Relaxed surfaces of CoNb4S8 (P63/mmc)

Miller indices refer to the conventional cell with roughly a = 6.7 Å, c = 12.0 Å. A slab's termination, or an adsorbate's site, needn't be the most stable one. Unless it was free, the lattice is the bulk crystal's, which may come from another functional.

A (0001) slab with H added as an adsorbate (4 Co, 1 H, 16 Nb and 32 S atoms, net moment 2.5 μB), relaxed in r2SCAN with the first 27 atoms held:
53
Lattice="6.6934 0 0 0 11.5933 0 0 0 26.7546" pbc="T T F"
Co 0 11.586 6.474
S 3.347 9.656 7.533
S 1.689 0.974 7.575
S 5.004 0.974 7.575
S 0 3.868 7.556
S 3.347 3.861 7.601
S 1.664 6.768 7.596
S 5.029 6.768 7.596
S 0 9.631 7.568
Nb 0 5.751 9.149
Nb 3.347 5.805 9.112
Nb 1.742 8.716 9.141
Nb 4.952 8.716 9.141
Nb 3.347 11.512 9.148
Nb 1.628 2.939 9.155
Nb 5.065 2.939 9.155
Nb 0 11.584 9.154
S 1.676 0.963 10.683
S 5.017 0.963 10.683
S 0 3.865 10.727
S 3.347 3.881 10.692
S 1.682 6.761 10.688
S 5.011 6.761 10.688
S 0 9.648 10.679
S 3.347 9.66 10.728
Co 3.347 5.803 12.121
Co 0 11.587 12.134
S 0.012 1.948 13.535
S 3.365 1.955 13.517
S 0.024 7.726 13.523
S 1.693 10.62 13.527
S 1.689 4.84 13.575
S 5.04 4.842 13.563
S 3.359 7.74 13.559
S 5.051 10.645 13.632
Nb 0.104 0.051 15.115
Nb 3.286 0.089 15.089
Nb 1.726 2.853 15.097
Nb 5.008 2.877 15.092
Nb 3.372 5.813 15.096
Nb 0.011 5.872 15.109
Nb 5.093 8.611 15.1
Nb 1.644 8.694 15.101
S 5.037 10.647 16.551
S 3.365 1.949 16.696
S 0.013 1.951 16.66
S 1.674 4.822 16.672
S 5.058 4.819 16.686
S 0.027 7.735 16.714
S 3.357 7.764 16.696
S 1.697 10.63 16.674
Co 3.36 5.795 17.768
H 5.044 10.655 17.899

A (0001) slab with H added as an adsorbate (4 Co, 1 H, 16 Nb and 32 S atoms, net moment 2.3 μB), relaxed in r2SCAN with the first 27 atoms held:
53
Lattice="6.6934 0 0 0 11.5933 0 0 0 26.7546" pbc="T T F"
Co 0 11.586 6.474
S 3.347 9.656 7.533
S 1.689 0.974 7.575
S 5.004 0.974 7.575
S 0 3.868 7.556
S 3.347 3.861 7.601
S 1.664 6.768 7.596
S 5.029 6.768 7.596
S 0 9.631 7.568
Nb 0 5.751 9.149
Nb 3.347 5.805 9.112
Nb 1.742 8.716 9.141
Nb 4.952 8.716 9.141
Nb 3.347 11.512 9.148
Nb 1.628 2.939 9.155
Nb 5.065 2.939 9.155
Nb 0 11.584 9.154
S 1.676 0.963 10.683
S 5.017 0.963 10.683
S 0 3.865 10.727
S 3.347 3.881 10.692
S 1.682 6.761 10.688
S 5.011 6.761 10.688
S 0 9.648 10.679
S 3.347 9.66 10.728
Co 3.347 5.803 12.121
Co 0 11.587 12.134
S 3.347 1.929 13.538
S 0.001 7.729 13.539
S 0 1.909 13.578
S 1.667 4.832 13.566
S 5.026 4.833 13.567
S 3.347 7.74 13.572
S 1.664 10.626 13.574
S 5.03 10.627 13.574
Nb 3.346 0.043 15.114
Nb 1.724 2.871 15.11
Nb 4.969 2.872 15.11
Nb 3.346 5.8 15.102
Nb 0.001 5.872 15.12
Nb 1.608 8.664 15.124
Nb 5.087 8.665 15.124
Nb 0.001 11.576 15.157
S 0 1.942 16.655
S 3.347 1.929 16.701
S 1.68 4.837 16.677
S 5.013 4.839 16.676
S 0.001 7.732 16.724
S 3.348 7.725 16.678
S 1.689 10.617 16.667
S 5.005 10.617 16.667
Co 3.346 5.803 17.961
H 3.344 5.802 19.491

A (0001) slab with N added as an adsorbate (4 Co, 1 N, 16 Nb and 32 S atoms, net moment 0.9 μB), relaxed in r2SCAN with the first 27 atoms held:
53
Lattice="6.6934 0 0 0 11.5933 0 0 0 26.7546" pbc="T T F"
Co 0 11.586 6.474
S 3.347 9.656 7.533
S 1.689 0.974 7.575
S 5.004 0.974 7.575
S 0 3.868 7.556
S 3.347 3.861 7.601
S 1.664 6.768 7.596
S 5.029 6.768 7.596
S 0 9.631 7.568
Nb 0 5.751 9.149
Nb 3.347 5.805 9.112
Nb 1.742 8.716 9.141
Nb 4.952 8.716 9.141
Nb 3.347 11.512 9.148
Nb 1.628 2.939 9.155
Nb 5.065 2.939 9.155
Nb 0 11.584 9.154
S 1.676 0.963 10.683
S 5.017 0.963 10.683
S 0 3.865 10.727
S 3.347 3.881 10.692
S 1.682 6.761 10.688
S 5.011 6.761 10.688
S 0 9.648 10.679
S 3.347 9.66 10.728
Co 3.347 5.803 12.121
Co 0 11.587 12.134
S 3.347 1.954 13.546
S 3.347 7.772 13.5
S 0 1.93 13.581
S 1.673 4.862 13.595
S 5.021 4.862 13.595
S 0 7.766 13.572
S 1.663 10.644 13.591
S 5.031 10.644 13.591
Nb 3.347 0.065 15.125
Nb 1.719 2.876 15.118
Nb 4.974 2.876 15.118
Nb 0 5.901 15.141
Nb 3.347 5.879 15.101
Nb 1.659 8.684 15.129
Nb 5.035 8.684 15.129
Nb 0 0.011 15.169
N 3.347 7.765 16.182
S 0 1.961 16.674
S 3.347 1.951 16.716
S 1.683 4.858 16.687
S 5.011 4.858 16.687
S 0 7.754 16.725
S 1.7 10.617 16.677
S 4.993 10.617 16.677
S 3.347 7.746 17.874
Co 3.347 5.635 17.952

A (0001) slab (4 Co, 16 Nb and 32 S atoms, net moment 2.8 μB), relaxed in r2SCAN with the first 27 atoms held:
52
Lattice="6.6934 0 0 0 11.5933 0 0 0 26.7546" pbc="T T F"
Co 0 11.586 6.474
S 3.347 9.656 7.533
S 1.689 0.974 7.575
S 5.004 0.974 7.575
S 0 3.868 7.556
S 3.347 3.861 7.601
S 1.664 6.768 7.596
S 5.029 6.768 7.596
S 0 9.631 7.568
Nb 0 5.751 9.149
Nb 3.347 5.805 9.112
Nb 1.742 8.716 9.141
Nb 4.952 8.716 9.141
Nb 3.347 11.512 9.148
Nb 1.628 2.939 9.155
Nb 5.065 2.939 9.155
Nb 0 11.584 9.154
S 1.676 0.963 10.683
S 5.017 0.963 10.683
S 0 3.865 10.727
S 3.347 3.881 10.692
S 1.682 6.761 10.688
S 5.011 6.761 10.688
S 0 9.648 10.679
S 3.347 9.66 10.728
Co 3.347 5.803 12.121
Co 0 11.587 12.134
S 3.347 1.93 13.526
S 0 7.728 13.526
S 0 1.913 13.561
S 1.671 4.833 13.57
S 5.023 4.833 13.57
S 3.347 7.74 13.576
S 1.664 10.628 13.566
S 5.029 10.628 13.566
Nb 3.347 0.046 15.105
Nb 1.718 2.857 15.098
Nb 4.976 2.857 15.098
Nb 3.347 5.804 15.1
Nb 0 5.875 15.106
Nb 1.604 8.673 15.113
Nb 5.089 8.673 15.113
Nb 0 11.582 15.142
S 0 1.935 16.652
S 3.347 1.929 16.697
S 1.657 4.821 16.679
S 5.037 4.821 16.679
S 0 7.732 16.72
S 3.347 7.757 16.685
S 1.683 10.621 16.658
S 5.01 10.621 16.658
Co 3.347 5.802 17.781

A (0001) slab with S added as an adsorbate (4 Co, 16 Nb and 33 S atoms, net moment 2.5 μB), relaxed in r2SCAN with the first 27 atoms held:
53
Lattice="6.6934 0 0 0 11.5933 0 0 0 26.7546" pbc="T T F"
Co 0 11.586 6.474
S 3.347 9.656 7.533
S 1.689 0.974 7.575
S 5.004 0.974 7.575
S 0 3.868 7.556
S 3.347 3.861 7.601
S 1.664 6.768 7.596
S 5.029 6.768 7.596
S 0 9.631 7.568
Nb 0 5.751 9.149
Nb 3.347 5.805 9.112
Nb 1.742 8.716 9.141
Nb 4.952 8.716 9.141
Nb 3.347 11.512 9.148
Nb 1.628 2.939 9.155
Nb 5.065 2.939 9.155
Nb 0 11.584 9.154
S 1.676 0.963 10.683
S 5.017 0.963 10.683
S 0 3.865 10.727
S 3.347 3.881 10.692
S 1.682 6.761 10.688
S 5.011 6.761 10.688
S 0 9.648 10.679
S 3.347 9.66 10.728
Co 3.347 5.803 12.121
Co 0 11.587 12.134
S 3.347 1.92 13.522
S 0 7.698 13.506
S 1.671 10.628 13.541
S 5.022 10.628 13.541
S 0 1.894 13.564
S 1.659 4.821 13.564
S 5.034 4.821 13.564
S 3.347 7.719 13.614
Nb 3.347 0.017 15.092
Nb 1.72 2.852 15.09
Nb 4.973 2.852 15.09
Nb 3.347 5.741 15.105
Nb 0 5.857 15.114
Nb 1.565 8.695 15.09
Nb 5.129 8.695 15.09
Nb 0 11.553 15.134
S 0 1.913 16.639
S 3.347 7.772 16.559
S 3.347 1.911 16.685
S 1.652 4.792 16.679
S 5.041 4.792 16.679
S 0 7.739 16.714
S 1.688 10.616 16.66
S 5.005 10.616 16.66
Co 3.347 5.455 18.012
S 3.347 7.558 18.598

A (0001) slab with S added as an adsorbate (4 Co, 16 Nb and 33 S atoms, net moment 0.6 μB), relaxed in r2SCAN with the first 27 atoms held:
53
Lattice="6.6934 0 0 0 11.5933 0 0 0 26.7546" pbc="T T F"
Co 0 11.586 6.474
S 3.347 9.656 7.533
S 1.689 0.974 7.575
S 5.004 0.974 7.575
S 0 3.868 7.556
S 3.347 3.861 7.601
S 1.664 6.768 7.596
S 5.029 6.768 7.596
S 0 9.631 7.568
Nb 0 5.751 9.149
Nb 3.347 5.805 9.112
Nb 1.742 8.716 9.141
Nb 4.952 8.716 9.141
Nb 3.347 11.512 9.148
Nb 1.628 2.939 9.155
Nb 5.065 2.939 9.155
Nb 0 11.584 9.154
S 1.676 0.963 10.683
S 5.017 0.963 10.683
S 0 3.865 10.727
S 3.347 3.881 10.692
S 1.682 6.761 10.688
S 5.011 6.761 10.688
S 0 9.648 10.679
S 3.347 9.66 10.728
Co 3.347 5.803 12.121
Co 0 11.587 12.134
S 3.347 1.936 13.54
S 0 7.73 13.533
S 0 1.915 13.583
S 1.667 4.834 13.572
S 5.026 4.834 13.572
S 3.346 7.748 13.572
S 1.663 10.631 13.586
S 5.03 10.631 13.585
Nb 3.347 0.059 15.126
Nb 1.727 2.867 15.119
Nb 4.966 2.867 15.119
Nb 3.346 5.812 15.102
Nb 0 5.895 15.128
Nb 1.601 8.658 15.134
Nb 5.092 8.658 15.134
Nb 0 11.583 15.163
S 0 1.949 16.664
S 3.346 1.934 16.716
S 1.692 4.851 16.673
S 5 4.852 16.673
S 0 7.738 16.743
S 3.347 7.725 16.683
S 1.689 10.618 16.67
S 5.004 10.618 16.67
Co 3.346 5.787 17.896
S 3.349 5.565 19.901

A (0001) slab with OH added as an adsorbate (4 Co, 1 H, 16 Nb, 1 O and 32 S atoms, net moment 1.7 μB), relaxed in r2SCAN with the first 27 atoms held:
54
Lattice="6.6934 0 0 0 11.5933 0 0 0 26.7546" pbc="T T F"
Co 0 11.586 6.474
S 3.347 9.656 7.533
S 1.689 0.974 7.575
S 5.004 0.974 7.575
S 0 3.868 7.556
S 3.347 3.861 7.601
S 1.664 6.768 7.596
S 5.029 6.768 7.596
S 0 9.631 7.568
Nb 0 5.751 9.149
Nb 3.347 5.805 9.112
Nb 1.742 8.716 9.141
Nb 4.952 8.716 9.141
Nb 3.347 11.512 9.148
Nb 1.628 2.939 9.155
Nb 5.065 2.939 9.155
Nb 0 11.584 9.154
S 1.676 0.963 10.683
S 5.017 0.963 10.683
S 0 3.865 10.727
S 3.347 3.881 10.692
S 1.682 6.761 10.688
S 5.011 6.761 10.688
S 0 9.648 10.679
S 3.347 9.66 10.728
Co 3.347 5.803 12.121
Co 0 11.587 12.134
S 3.348 1.931 13.528
S 0.002 7.732 13.526
S 0.001 1.914 13.578
S 1.668 4.832 13.571
S 5.027 4.833 13.57
S 3.348 7.743 13.573
S 1.665 10.63 13.577
S 5.032 10.631 13.577
Nb 3.347 0.06 15.116
Nb 1.736 2.863 15.11
Nb 4.96 2.866 15.11
Nb 3.348 5.802 15.097
Nb 0.001 5.888 15.117
Nb 1.601 8.66 15.121
Nb 5.096 8.661 15.121
Nb 0.002 11.584 15.156
S 3.349 1.931 16.709
S 0 1.952 16.653
S 1.678 4.839 16.674
S 5.017 4.842 16.672
S 0.002 7.735 16.73
S 3.35 7.731 16.675
S 1.693 10.615 16.663
S 5.004 10.616 16.662
Co 3.333 5.816 17.958
O 3.522 5.7 19.705
H 2.821 6.029 20.276
